Relaxed structures: amorphous SiO2/HfO2 with an oxide layer of 50% Nb and 50% Sr

Each slab has the added oxide between SiO2 below and HfO2 above. Learned potentials melted, quenched and relaxed it. DFT then relaxed only its middle, for up to 12 steps.

A slab (Hf24Nb4O110Si24Sr4), relaxed in r2SCAN:
166
Lattice="10.5 0 0 0 10.5 0 0 0 29" pbc="T T F"
O 7.008 1.477 5.051
O 7.602 4.289 5.084
O 7.91 9.407 5.136
O 3.692 1.853 5.251
O 8.846 6.849 5.309
O 3.615 4.779 5.352
O 2.352 7.379 5.427
O 5.194 10.15 5.455
O 0.074 8.82 5.66
Si 6.789 10.482 5.696
Si 7.038 2.917 5.821
O 2.514 9.981 5.753
Si 9.007 8.393 5.862
Si 3.836 0.393 6.005
Si 3.943 3.288 6.006
Si 7.943 5.652 5.957
Si 1.629 8.667 6.148
Si 2.973 6.073 6.174
O 6.534 6.389 6.269
O 5.534 3.272 6.362
O 1.665 5.462 6.925
O 8.116 2.613 6.987
O 2.869 3.189 7.236
O 4.109 6.675 7.18
O 8.678 5.124 7.321
O 6.96 10.434 7.316
O 0.127 3.354 7.539
O 8.649 8.45 7.461
O 3.984 0.674 7.611
Si 5.672 6.67 7.6
Si 1.584 4.051 7.704
Si 9.042 3.619 7.835
O 1.655 8.47 7.774
Si 7.398 9.168 8.236
O 6.181 8.06 8.296
O 5.913 5.393 8.568
Si 3.883 0.398 9.213
O 1.279 4.394 9.349
Si 1.442 8.984 9.259
O 9.018 3.795 9.448
O 10.47 9.604 9.415
O 2.494 10.169 9.512
O 7.891 9.723 9.668
O 3.918 1.895 9.923
Sr 6.24 3.762 9.99
O 4.998 10.015 10.008
O 1.652 7.722 10.242
Si 10.414 4.361 10.273
Si 9.296 10.054 10.416
O 9.418 1.137 10.718
O 1.482 1.695 10.974
O 6.092 7.849 10.999
O 10.07 5.756 11.055
Si 2.995 2.03 11.321
Si 5.075 9.104 11.392
O 5.054 5.388 11.481
O 10.361 3.419 11.555
O 7.597 5.603 11.627
Si 0.039 1.82 11.734
Si 2.258 7.598 11.729
Si 6.231 6.488 11.841
O 3.648 8.399 11.756
O 9.392 9.272 11.813
O 3.294 3.536 11.866
O 2.534 6.045 12.109
O 3.495 0.869 12.292
Si 3.732 5 12.402
Si 9.079 5.765 12.371
O 5.572 9.844 12.711
O 1.194 8.233 12.774
O 9.22 7.186 13.109
Si 10.134 8.559 13.093
O 10.436 1.364 13.203
O 6.171 6.888 13.373
O 9.248 4.714 13.622
O 4.181 5.059 13.943
Nb 4.135 0.608 14.108
O 5.724 1.564 14.207
Sr 7.31 9.135 14.225
O 9.835 9.318 14.446
O 2.817 1.715 14.747
Nb 5.623 6.179 15.156
Sr 0.535 0.797 15.335
O 8.117 2.67 15.469
Nb 9.043 4.461 15.527
O 7.225 5.259 15.55
O 4.087 9.858 15.474
O 5.824 7.893 15.668
Sr 2.861 3.941 15.791
Nb 6.548 1.834 15.993
O 9.935 5.959 16.169
O 6.618 10.448 16.219
O 10.482 3.264 16.313
O 4.99 2.808 16.393
O 4.349 5.849 16.45
Hf 5.102 9.423 17.354
O 1.281 0.173 17.779
O 6.811 1.886 17.903
O 8.639 4.462 17.932
O 6.095 7.689 18.043
O 3.642 8.069 18.079
O 8.798 8.122 18.114
O 4.11 0.766 18.15
O 3.404 4.207 18.175
Hf 9.828 6.317 18.191
O 9.25 0.965 18.258
Hf 10.01 2.9 18.336
O 5.925 4.522 18.287
Hf 4.938 2.702 18.514
Hf 4.777 6.198 18.489
O 0.783 7.689 18.545
Hf 10.25 9.625 18.652
O 0.591 4.834 18.789
O 6.411 9.902 19.111
Hf 2.447 0.74 19.438
O 1.16 2.435 19.38
Hf 7.575 1.014 19.61
Hf 7.359 8.046 19.59
Hf 2.216 4.188 19.714
Hf 7.356 4.494 19.688
Hf 2.409 8.112 19.674
O 3.278 6.182 20.015
O 8.785 6.214 20.003
O 6.206 6.266 20.036
O 3.554 2.578 20.124
O 6.284 2.679 20.095
O 8.853 2.848 20.062
O 1.074 9.735 20.105
O 3.596 9.676 20.187
O 8.773 9.721 20.162
O 7.643 0.942 21.783
O 2.394 0.959 21.784
O 7.644 4.443 21.777
O 2.394 4.453 21.777
O 7.644 7.946 21.781
O 2.393 7.962 21.78
O 4.923 0.951 21.976
O 10.173 0.953 21.979
O 4.923 4.45 21.973
O 10.173 4.45 21.979
O 4.923 7.953 21.975
O 10.171 7.955 21.98
Hf 3.808 2.701 22.262
Hf 9.059 2.7 22.264
Hf 3.811 6.202 22.258
Hf 9.061 6.199 22.264
Hf 3.807 9.703 22.265
Hf 9.057 9.702 22.267
Hf 6.393 0.945 23.367
Hf 1.144 0.955 23.37
Hf 6.396 4.445 23.363
Hf 1.149 4.453 23.365
Hf 6.394 7.946 23.366
Hf 1.146 7.956 23.367
O 2.441 2.708 23.739
O 7.688 2.694 23.735
O 2.444 6.205 23.731
O 7.693 6.19 23.736
O 2.439 9.707 23.74
O 7.688 9.691 23.741
O 5.247 2.699 23.79
O 10.498 2.705 23.795
O 0.003 6.205 23.79
O 5.25 6.199 23.787
O 5.246 9.698 23.794
O 10.496 9.707 23.796

A slab (Hf24Nb4O110Si24Sr4), relaxed in r2SCAN:
166
Lattice="10.5 0 0 0 10.5 0 0 0 30" pbc="T T F"
O 9.705 2.914 5.54
O 0.666 5.363 5.459
O 2.442 7.147 5.828
O 4.953 0.424 5.899
O 10.183 0.298 5.968
O 7.594 1.298 5.979
O 0.193 8.203 6.065
O 2.316 9.972 6.065
Si 9.18 1.547 6.317
Si 10.303 4.247 6.274
O 4.221 5.457 6.307
Si 0.956 6.766 6.282
O 5.508 2.968 6.434
O 4.506 8.368 6.527
Si 0.749 9.684 6.531
Si 6.073 1.426 6.581
O 6.653 5.391 6.572
Si 3.874 9.891 6.602
O 9.153 5.271 6.733
Si 3.725 6.947 6.764
Si 5.353 4.503 6.951
O 0.578 3.699 7.595
Si 7.882 5.614 7.577
O 9.308 1.839 7.916
O 0.909 6.389 7.881
O 6.154 0.969 8.147
O 7.91 7.113 8.228
O 0.769 9.697 8.164
O 3.804 10.355 8.166
O 3.369 6.848 8.36
O 5.13 4.514 8.572
Si 10.492 2.656 8.691
O 7.689 4.542 8.799
Si 4.909 0.551 9.116
O 1.204 1.643 9.069
Si 2.011 6.292 9.067
Si 1.095 0.066 9.557
Si 6.313 4.643 9.654
O 2.147 4.806 9.749
O 4.326 1.916 9.789
Si 7.595 7.135 9.825
O 9.857 3.353 9.979
O 6.391 6.123 10.284
O 1.479 7.229 10.273
O 7.004 8.514 10.324
O 2.38 10.09 10.428
O 5.526 10.402 10.425
O 8.98 6.705 10.531
O 10.413 0.059 10.711
O 6.144 3.574 10.816
Si 4.869 2.587 11.168
Si 5.742 9.028 11.206
Si 2.296 4.405 11.321
O 4.249 8.406 11.265
Si 9.917 3.364 11.58
O 3.551 3.477 11.628
Si 3.039 9.435 11.804
O 0.995 3.602 11.941
Si 1.527 7.03 11.888
O 8.963 4.592 12.096
Si 9.142 6.233 12.07
Si 9.86 0.368 12.211
O 9.335 1.966 12.196
O 2.503 5.764 12.174
O 5.344 1.9 12.492
O 1.959 8.422 12.512
O 8.736 9.749 12.486
O 0.119 6.61 12.551
O 6.294 9.048 12.733
O 8.096 7.098 12.935
O 3.531 10.428 12.911
Si 7.802 8.688 13.311
O 0.344 0.344 13.507
Sr 6.928 3.247 13.746
Sr 3.291 2.128 13.873
O 5.291 4.687 14.628
O 8.918 4.549 14.79
O 7.776 8.841 14.868
Sr 5.152 9.645 14.959
O 5.035 1.686 15.28
Nb 0.571 0.527 15.459
O 2.322 0.494 15.614
O 4.861 7.375 15.685
O 0.03 2.307 15.812
O 7.603 2.658 16.145
Nb 5.121 5.666 16.149
Nb 9.216 3.663 16.285
Sr 8.736 7.296 16.478
O 10.359 9.908 16.723
Hf 5.912 1.877 16.917
O 3.528 4.88 16.87
O 6.964 5.496 16.864
O 6.553 0.018 16.954
O 10.197 5.111 17.078
O 5.609 3.421 18.389
O 4.714 1.1 18.474
O 8.721 3.626 18.537
O 8.661 0.847 18.649
O 1.603 0.939 18.625
O 5.068 6.048 18.644
O 1.461 6.209 18.646
O 8.533 8.777 18.574
O 1.664 8.951 18.698
O 1.46 3.742 18.762
Hf 3.159 5.06 18.817
O 8.688 6.129 18.796
O 5.042 9.001 18.77
Hf 6.887 5.021 18.911
Hf 6.947 10.098 18.866
Hf 10.396 10.243 18.887
Nb 10.386 5.048 19.067
Hf 3.295 10.246 19.097
Hf 8.58 2.285 20.13
Hf 5.086 2.357 20.131
O 6.767 1.17 20.213
Hf 1.592 2.3 20.174
Hf 5.071 7.548 20.169
Hf 1.592 7.623 20.19
Hf 8.566 7.582 20.24
O 3.296 6.492 20.341
O 10.36 1.223 20.412
O 3.464 3.737 20.44
O 6.818 6.455 20.399
O 3.324 1.179 20.544
O 10.374 6.422 20.504
O 6.881 3.711 20.606
O 10.252 3.769 20.612
O 6.891 8.944 20.643
O 10.302 8.992 20.567
O 3.318 8.978 20.689
O 1.589 2.593 22.306
O 5.092 2.59 22.301
O 8.59 2.594 22.301
O 1.597 7.843 22.288
O 5.092 7.841 22.299
O 8.591 7.844 22.292
O 1.597 5.118 22.49
O 5.094 5.118 22.491
O 8.594 5.121 22.489
O 1.595 10.373 22.485
O 5.096 10.369 22.497
O 8.593 10.371 22.492
Hf 3.345 4.002 22.785
Hf 6.844 4.004 22.78
Hf 10.343 4.006 22.785
Hf 3.344 9.255 22.777
Hf 6.845 9.256 22.782
Hf 10.344 9.258 22.771
Hf 1.593 1.338 23.886
Hf 5.095 1.341 23.887
Hf 8.594 1.342 23.885
Hf 1.597 6.595 23.874
Hf 5.096 6.589 23.881
Hf 8.595 6.594 23.877
O 10.345 7.889 24.241
O 3.34 0.192 24.305
O 6.847 0.193 24.313
O 10.346 0.194 24.302
O 3.344 2.635 24.261
O 6.842 2.635 24.256
O 10.337 2.638 24.262
O 3.347 5.444 24.306
O 6.845 5.442 24.305
O 10.346 5.449 24.304
O 3.339 7.887 24.252
O 6.848 7.884 24.254

A slab (Hf24Nb4O110Si24Sr4), relaxed in r2SCAN:
166
Lattice="10.5 0 0 0 10.5 0 0 0 30" pbc="T T F"
O 9.567 7.525 5.376
O 6.724 8.22 5.354
O 1.742 6.793 5.831
O 4.538 7.1 5.875
Si 8.147 7.855 6.144
Si 5.357 8.448 6.293
Si 0.199 6.823 6.354
O 7.968 3.675 6.524
O 10.166 5.298 6.603
Si 3.17 6.574 6.604
O 4.016 9.436 6.635
O 6.979 1.038 6.816
O 5.403 3.307 6.804
O 3.407 5.007 6.855
O 8.493 9.266 6.926
O 7.877 6.436 6.988
Si 6.842 2.643 7.152
Si 8.683 5.002 7.21
O 6.141 8.973 7.65
Si 7.304 10.127 7.637
Si 4.506 4.257 7.771
O 0.11 7.643 7.756
O 3.148 7.397 8.008
Si 3.329 9.028 8.083
O 1.824 9.548 8.333
O 5.345 5.358 8.684
O 6.963 2.756 8.762
O 3.683 3.305 8.782
O 8.854 4.557 8.783
Si 0.592 8.653 8.92
O 7.638 0.006 9.164
O 0.956 3.711 9.155
O 9.391 1.949 9.409
O 4.172 9.455 9.399
O 10.077 9.801 9.403
Si 9.844 3.517 9.541
Si 2.451 3.735 9.783
Si 9.051 0.443 9.854
Sr 5.578 1.408 10.101
O 3.056 5.183 10.25
Si 4.66 5.638 10.186
O 1.08 7.857 10.224
O 4.786 7.17 10.664
Si 4.647 8.8 10.879
O 2.527 2.601 10.953
O 9.792 3.986 11.082
O 5.364 4.59 11.23
O 8.701 0.5 11.423
O 5.957 9.543 11.358
O 9.723 6.648 11.517
O 7.089 2.598 11.708
Si 0.631 7.49 11.758
Si 9.318 5.206 12.042
O 3.504 9.136 12.016
O 0.916 0.766 12.216
O 7.713 5.155 12.234
Si 2.075 1.878 12.333
Si 6.516 4.066 12.261
Si 8.116 1.563 12.493
O 0.029 8.828 12.498
O 1.714 6.731 12.592
O 3.407 1.144 12.891
O 9.301 2.421 13.161
O 1.469 3.068 13.29
Si 0.523 10.103 13.337
O 10.084 4.889 13.445
Si 3.463 10.048 13.391
O 7.443 0.764 13.671
O 5.92 3.764 13.689
Sr 6.85 8.929 13.678
Si 10.416 3.357 13.824
Sr 2.863 5.253 13.912
O 1.977 9.755 14.063
O 4.659 9.8 14.405
O 9.977 0.03 14.465
O 4.986 5.93 14.737
O 10.361 3.121 15.38
Nb 8.455 1.044 15.572
Hf 6.091 4.163 15.652
O 7.519 2.61 15.801
O 7.702 5.483 15.855
O 5.977 8.084 15.942
O 7.239 10.28 15.999
Si 4.965 6.855 16.059
O 4.44 3.263 16.22
O 2.018 5.117 16.272
O 9.903 7.178 16.639
O 3.488 7.353 16.568
Sr 1.417 8.804 16.576
Hf 5.207 9.863 16.632
O 3.373 0.089 16.748
Nb 0.864 3.836 16.939
O 9.563 0.804 17.114
O 1.716 2.228 17.087
O 5.414 5.765 17.186
Nb 8.709 6.032 17.299
Hf 3.67 1.922 17.508
O 5.646 1.179 17.582
O 9.764 4.477 17.696
Hf 3 5.898 18.172
O 7.713 7.05 18.622
O 5.235 9.406 18.634
O 1.613 4.367 18.732
O 7.428 4.463 18.697
O 0.672 9.607 18.677
O 1.693 7.174 18.874
O 8.12 9.749 18.936
Nb 9.83 0.418 19.021
O 4.406 4.435 18.963
Hf 6.58 0.581 19.272
O 8.332 1.747 19.349
Hf 6.038 5.894 19.263
O 4.24 6.955 19.366
O 3.449 1.931 19.496
O 0.462 1.765 19.648
Hf 7.857 3.451 20.301
Hf 0.955 8.405 20.285
O 6.171 2.183 20.423
Hf 1.019 3.468 20.44
Hf 8.13 8.301 20.411
Hf 4.665 8.604 20.419
Hf 4.449 3.259 20.542
O 9.79 7.328 20.459
O 6.33 7.39 20.682
O 9.727 4.198 20.825
O 9.792 9.9 20.824
O 6.2 4.651 20.911
O 2.782 9.223 20.856
O 6.243 9.929 20.909
O 2.743 4.301 21.019
O 1.004 1.041 22.519
O 4.516 1.042 22.516
O 8.009 1.048 22.516
O 1.013 6.291 22.511
O 4.508 6.293 22.514
O 8.008 6.296 22.511
O 1.01 3.761 22.707
O 4.509 3.764 22.704
O 8.009 3.768 22.711
O 1.008 9.014 22.708
O 4.509 9.015 22.713
O 8.008 9.019 22.707
Hf 2.759 4.88 22.994
Hf 6.258 4.882 22.994
Hf 9.761 4.88 22.994
Hf 2.758 10.128 22.999
Hf 6.259 10.134 23.001
Hf 9.758 10.133 23
Hf 1.008 2.295 24.102
Hf 4.51 2.296 24.098
Hf 8.009 2.296 24.103
Hf 1.008 7.541 24.097
Hf 4.508 7.543 24.1
Hf 8.008 7.546 24.096
O 2.761 0.999 24.468
O 6.263 1.001 24.476
O 9.756 1 24.477
O 2.76 3.441 24.524
O 6.256 3.444 24.523
O 9.76 3.443 24.526
O 2.759 6.247 24.469
O 9.761 6.249 24.465
O 6.258 6.25 24.468
O 2.755 8.69 24.527
O 6.259 8.692 24.526
O 9.757 8.691 24.524

A slab (Hf24Nb4O110Si24Sr4), relaxed in r2SCAN:
166
Lattice="10.5 0 0 0 10.5 0 0 0 30" pbc="T T F"
O 8.241 4.316 5.444
O 5.349 4.508 5.576
O 0.232 5.026 5.563
O 10.277 2.437 5.965
O 2.716 5.594 5.977
O 0.695 7.567 6.034
Si 9.689 3.949 6.149
O 0.072 10.287 6.212
Si 6.854 4.629 6.259
O 8.18 1.117 6.406
Si 1.188 6.043 6.381
O 2.595 9.152 6.393
Si 3.985 4.705 6.502
O 5.634 1.477 6.625
O 3.477 3.138 6.741
Si 0.996 9.025 6.7
Si 9.772 1.103 6.764
O 6.851 6.189 6.768
O 5.046 8.304 7.205
Si 7.044 1.832 7.321
Si 4.295 1.884 7.438
O 6.988 3.467 7.41
Si 3.743 9.258 7.542
Si 5.669 6.847 7.708
O 3.729 0.395 7.755
O 9.613 4.097 7.777
O 4.532 5.652 7.753
O 0.929 5.877 7.992
O 0.747 9.041 8.311
O 9.845 1.242 8.415
O 7.288 1.22 8.817
O 4.702 2.615 8.822
Si 10.188 5.199 8.815
O 3.22 8.6 8.935
O 8.946 6.193 9.1
O 6.398 7.083 9.133
Si 8.732 0.887 9.566
Si 1.716 8.915 9.588
O 9.097 9.841 9.966
O 0.336 4.477 10.085
Sr 3.327 6.123 10.079
Si 7.669 6.58 10.055
Si 4.313 3.087 10.339
O 1.384 7.54 10.365
O 5.118 4.461 10.461
O 2.786 3.754 10.586
O 1.126 1.952 10.707
O 1.675 10.07 10.666
O 8.788 1.69 10.978
O 7.956 7.817 11.007
Si 1.199 3.512 11.074
O 7.282 5.42 11.063
O 4.685 1.861 11.261
Si 8.938 8.992 11.37
O 4.902 6.682 11.706
Si 1.448 0.767 11.77
Si 5.789 5.279 11.772
Si 1.153 7.585 12.034
O 4.915 9.813 12.007
O 10.269 8.404 12.09
O 1.136 6.037 12.358
O 8.28 10.016 12.402
Si 4.462 0.803 12.48
Si 8.984 0.987 12.467
O 2.803 0.901 12.648
O 0.729 3.679 12.597
O 0.093 0.696 12.67
O 2.473 8.183 12.688
O 5.773 4.407 13.045
Nb 4.415 8.315 13.175
O 8.137 1.698 13.616
O 5.441 1.264 13.68
Si 0.953 4.995 13.657
O 5.53 7.389 14.139
Si 6.838 1.2 14.527
O 2.231 4.706 14.507
O 10.176 5.606 14.466
O 4.006 9.55 14.538
Sr 6.077 5.16 15.22
O 7.09 10.222 15.183
O 6.788 2.324 15.68
O 7.449 6.944 16.055
Hf 9.482 6.232 16.268
O 9.376 8.388 16.301
O 8.415 4.504 16.408
Nb 7.508 8.758 16.44
Nb 3.984 9.782 16.491
Sr 2.635 3.856 16.674
O 9.472 1.714 16.806
O 2.431 9.01 16.752
O 4.369 1.115 16.904
O 5.342 8.514 16.86
Nb 8.1 2.799 17.041
O 4.79 4.777 17.065
O 0.613 5.544 17.229
Sr 0.443 8.633 18.156
O 7.256 9.303 18.208
O 6.606 2.872 18.401
O 9.21 6.436 18.586
O 1.633 0.192 18.678
O 1.217 3.141 18.736
O 6.527 6.552 18.792
O 4.296 10.007 18.833
Hf 5.07 1.467 18.87
O 3.943 3.142 18.884
O 9.117 3.182 18.867
Hf 5.208 4.976 18.942
O 3.973 6.693 18.865
O 9.466 10.337 18.88
Hf 10.448 4.821 19.049
Hf 5.397 8.226 19.087
Hf 0.14 1.409 19.218
O 6.735 1.102 20.128
O 1.534 5.143 20.224
O 1.67 8.374 20.176
Hf 7.997 6.605 20.277
Hf 8.132 9.96 20.294
Hf 2.691 10.171 20.301
Hf 7.756 2.94 20.382
Hf 2.602 3.192 20.382
O 6.784 4.671 20.381
Hf 2.762 6.761 20.448
O 6.775 8.392 20.531
O 4.029 1.396 20.693
O 9.256 1.427 20.841
O 1.475 1.469 20.779
O 4.018 4.872 20.796
O 9.329 4.941 20.8
O 9.265 8.286 20.789
O 4.131 8.389 20.828
O 2.903 3.133 22.459
O 8.152 3.127 22.459
O 2.901 6.628 22.458
O 8.151 6.631 22.458
O 2.901 10.127 22.457
O 8.151 10.129 22.459
O 0.182 3.128 22.655
O 5.43 3.128 22.656
O 0.18 6.624 22.655
O 5.43 6.63 22.654
O 0.178 10.127 22.655
O 5.431 10.129 22.655
Hf 4.319 1.378 22.939
Hf 9.567 1.378 22.941
Hf 4.316 4.879 22.942
Hf 9.567 4.876 22.942
Hf 4.316 8.38 22.941
Hf 9.566 8.375 22.941
Hf 1.654 3.128 24.045
Hf 6.904 3.128 24.045
Hf 1.654 6.625 24.045
Hf 6.903 6.629 24.044
Hf 1.653 10.126 24.042
Hf 6.905 10.128 24.046
O 2.951 1.38 24.41
O 8.201 1.381 24.416
O 2.95 4.881 24.417
O 8.198 4.879 24.413
O 2.951 8.378 24.415
O 8.202 8.379 24.417
O 0.509 1.378 24.468
O 5.759 1.378 24.47
O 0.507 4.876 24.471
O 5.757 4.88 24.469
O 0.51 8.376 24.465
O 5.76 8.381 24.468

A slab (Hf24Nb4O110Si24Sr4), relaxed in r2SCAN:
166
Lattice="10.5 0 0 0 10.5 0 0 0 30" pbc="T T F"
O 6.974 1.133 5.475
O 1.548 0.157 5.699
O 4.211 0.313 5.655
O 9.504 0.503 5.665
O 8.792 3.213 5.665
Si 8.408 1.641 6.064
O 10.424 8.464 6.193
Si 5.689 0.572 6.325
O 9.564 5.928 6.313
Si 2.854 0.858 6.371
O 3.076 2.492 6.446
Si 0.152 10.073 6.358
Si 8.686 4.574 6.61
O 7.142 5.053 6.591
O 6.045 9.573 6.82
Si 9.586 7.378 7.09
O 4.683 4.481 7.208
O 8.088 7.968 7.189
O 5.433 1.809 7.362
Si 4.251 2.934 7.508
O 8.391 1.663 7.698
Si 5.97 5.375 7.655
O 5.741 6.997 7.734
Si 6.633 8.383 7.732
O 2.651 0.529 7.981
O 0.504 2.255 8.036
O 0.215 10.229 7.994
O 9.149 4.119 8.104
Si 9.465 2.589 8.5
Si 1.196 0.878 8.615
O 10.138 7.206 8.623
O 3.826 2.789 9.047
O 6.43 4.784 9.091
O 6.766 9.087 9.175
O 4.271 6.186 9.831
O 9.246 2.518 10.074
Si 10.487 7.866 10.085
O 1.252 0.887 10.208
O 1.406 8.5 10.162
Si 5.453 5.313 10.338
O 9.267 8.954 10.259
Sr 3.643 8.359 10.357
Si 7.724 9.202 10.533
Si 4.131 2.709 10.606
O 5.24 1.544 10.88
O 7.51 0.236 10.989
O 4.897 3.998 11.198
O 10.321 6.739 11.314
O 2.704 2.677 11.373
O 6.391 5.905 11.524
Si 1.466 1.642 11.607
Si 9.193 2.928 11.621
Si 6.606 1.294 11.749
O 7.319 8.284 11.792
O 7.651 2.544 12.088
O 9.396 4.454 12.085
O 0.038 2.177 12.2
Si 6.178 7.296 12.405
O 4.754 7.926 12.367
Si 10.294 5.737 12.553
O 2.031 0.688 12.763
O 5.98 0.876 13.173
O 1.223 5.306 13.208
Sr 5.531 4.312 13.627
O 9.502 6.346 13.89
O 6.622 6.607 13.853
Nb 1.569 0.814 14.596
Si 2.033 4.771 14.556
O 3.576 5.286 14.637
O 0.741 9.773 14.626
Si 6.462 0.726 14.707
O 8.098 0.738 14.693
O 1.822 3.166 14.704
Nb 8.07 6.279 15.115
O 3.211 0.235 15.373
O 7.364 4.448 15.386
O 5.979 9.9 15.42
O 10.446 1.558 15.5
O 5.939 2.079 15.468
O 7.965 8.007 15.78
Si 9.028 0.952 15.995
O 1.516 5.549 15.959
O 2.795 8.061 16.096
Sr 0.212 8.06 16.257
Sr 10.444 3.708 16.537
Si 3.127 9.568 16.537
O 5.317 7.051 16.553
O 4.956 4.35 16.733
O 9.039 5.873 16.746
Hf 3.61 6.077 16.662
Nb 6.467 3.398 16.827
Hf 6.386 8.632 16.888
O 8.36 2.071 17
O 9.202 10.182 16.986
O 1.819 10.208 17.346
O 4.402 9.665 17.567
O 7.249 4.452 18.306
O 2.87 4.566 18.385
O 6.201 2.202 18.467
O 7.242 7.455 18.51
O 6.836 10.09 18.486
O 0.049 1.96 18.62
O 3.038 7.105 18.552
O 3.29 1.763 18.675
O 10.362 4.659 18.74
O 10.392 7.22 18.687
Hf 8.604 5.879 18.825
Hf 8.737 0.515 18.86
Hf 5.028 0.617 19.001
Nb 1.613 0.715 19.004
Hf 1.514 5.814 19.169
O 0.021 10.077 19.319
O 2.51 9.91 19.981
Hf 3.354 3.364 20.106
Hf 10.267 3.262 20.25
Hf 6.734 3.367 20.172
Hf 3.526 8.164 20.22
Hf 6.802 8.435 20.218
O 5.048 4.335 20.284
Hf 10.181 8.385 20.305
O 5.09 9.555 20.275
O 8.527 4.434 20.439
O 8.466 9.598 20.378
O 8.559 1.871 20.453
O 1.6 4.433 20.625
O 5.092 1.789 20.692
O 1.548 1.869 20.675
O 5.182 7.114 20.712
O 8.607 7.07 20.663
O 1.576 7.257 20.709
O 3.339 2.998 22.342
O 6.85 2.996 22.345
O 10.346 2.998 22.345
O 3.342 8.245 22.337
O 6.85 8.245 22.339
O 10.345 8.246 22.338
O 3.341 0.469 22.537
O 6.846 0.468 22.534
O 10.343 0.469 22.539
O 3.345 5.718 22.537
O 6.843 5.716 22.533
O 10.342 5.717 22.538
Hf 1.592 1.585 22.828
Hf 5.093 1.582 22.821
Hf 8.595 1.586 22.826
Hf 1.592 6.832 22.819
Hf 5.094 6.832 22.822
Hf 8.593 6.834 22.82
Hf 3.342 4.246 23.929
Hf 6.843 4.248 23.928
Hf 10.342 4.247 23.931
Hf 3.342 9.493 23.924
Hf 6.845 9.497 23.924
Hf 10.343 9.494 23.925
O 5.094 0.141 24.346
O 1.595 2.95 24.305
O 5.09 2.951 24.293
O 8.598 2.952 24.303
O 1.595 8.197 24.294
O 5.094 8.2 24.292
O 8.596 8.2 24.295
O 1.592 0.14 24.355
O 8.593 0.143 24.353
O 1.592 5.394 24.352
O 5.095 5.394 24.355
O 8.589 5.395 24.352
